Relaxed surfaces of NbC8 (P6/mmm)

Miller indices refer to the conventional cell with roughly a = 5.0 Å, c = 3.7 Å. A slab's termination, or an adsorbate's site, needn't be the most stable one. Unless it was free, the lattice is the bulk crystal's, which may come from another functional.

A (10-12) slab (48 C and 6 Nb atoms), relaxed in LDA:
54
Lattice="4.9686 0 0 0 9.3856 0 0 0 24.5217" pbc="T T F"
C 2.54 7.754 8.125
C 0.034 7.798 8.234
C 3.767 7.022 8.26
C 1.275 7.096 8.291
C 1.267 5.694 8.708
C 3.769 5.68 8.784
C 0.038 5.037 9.033
C 2.507 5.013 8.983
Nb 3.773 9.063 9.265
C 0.031 3.717 9.547
C 2.507 3.725 9.583
C 3.744 3.079 9.843
C 1.271 3.068 9.861
Nb 2.492 6.987 10.233
C 1.268 1.773 10.465
C 3.744 1.779 10.471
C 0.032 1.125 10.784
C 2.496 1.124 10.763
C 0.016 9.163 11.287
C 2.487 9.228 11.418
C 1.25 8.523 11.648
C 3.741 8.536 11.638
Nb 0.016 3.199 11.838
C 1.232 7.207 12.239
C 3.732 7.213 12.241
C 4.964 6.557 12.505
C 2.48 6.545 12.553
C 4.968 5.236 13.014
C 2.484 5.223 13.062
C 1.247 4.573 13.328
C 3.716 4.567 13.326
Nb 2.463 8.581 13.729
C 3.707 3.244 13.93
C 1.229 3.257 13.919
C 4.961 2.552 14.149
C 2.464 2.617 14.28
C 2.447 1.269 14.784
C 4.952 1.27 14.804
C 1.211 0.621 15.102
C 3.704 0.616 15.096
Nb 4.956 4.793 15.334
C 1.208 8.712 15.707
C 3.704 8.702 15.724
C 2.449 8.063 16.02
C 4.941 8.056 15.984
Nb 3.675 2.717 16.302
C 2.442 6.743 16.534
C 4.941 6.767 16.584
C 3.679 6.1 16.783
C 1.212 6.086 16.86
C 2.445 3.982 17.333
C 1.205 4.684 17.276
C 3.681 4.758 17.307
C 4.909 4.026 17.442

A (0001) slab (48 C and 6 Nb atoms), relaxed in LDA:
54
Lattice="4.9686 0 0 0 8.6059 0 0 0 26.0162" pbc="T T F"
Nb 0 0 7.595
C 0 2.888 9.236
C 2.484 2.866 9.193
C 1.238 3.584 9.185
C 3.73 3.584 9.185
C 1.238 5.022 9.185
C 3.73 5.022 9.185
C 0 5.718 9.236
C 2.484 5.74 9.193
C 1.256 0.726 9.331
C 3.713 0.726 9.331
C 2.484 1.45 9.251
C 0 1.455 9.302
C 0 7.151 9.302
C 2.484 7.156 9.251
C 1.256 7.88 9.331
C 3.713 7.88 9.331
Nb 2.484 4.303 11.043
Nb 0 0 11.209
C 1.254 0.724 13.05
C 3.715 0.724 13.05
C 0 1.449 13.042
C 2.484 1.435 13.016
C 0 2.868 13
C 2.484 2.854 12.974
C 1.23 3.579 12.966
C 3.738 3.579 12.966
C 1.23 5.027 12.966
C 3.738 5.027 12.966
C 0 5.738 13
C 2.484 5.752 12.974
C 0 7.157 13.042
C 2.484 7.171 13.016
C 1.254 7.882 13.05
C 3.715 7.882 13.05
Nb 2.484 4.303 14.807
Nb 0 0 14.974
C 2.484 2.848 16.714
C 1.228 3.577 16.685
C 3.74 3.577 16.685
C 1.228 5.029 16.685
C 3.74 5.029 16.685
C 2.484 5.758 16.714
C 1.246 0.719 16.831
C 3.723 0.719 16.831
C 0 1.437 16.823
C 2.484 1.415 16.78
C 0 2.853 16.765
C 0 5.753 16.765
C 0 7.169 16.823
C 2.484 7.191 16.78
C 1.246 7.887 16.831
C 3.723 7.887 16.831
Nb 2.484 4.303 18.421
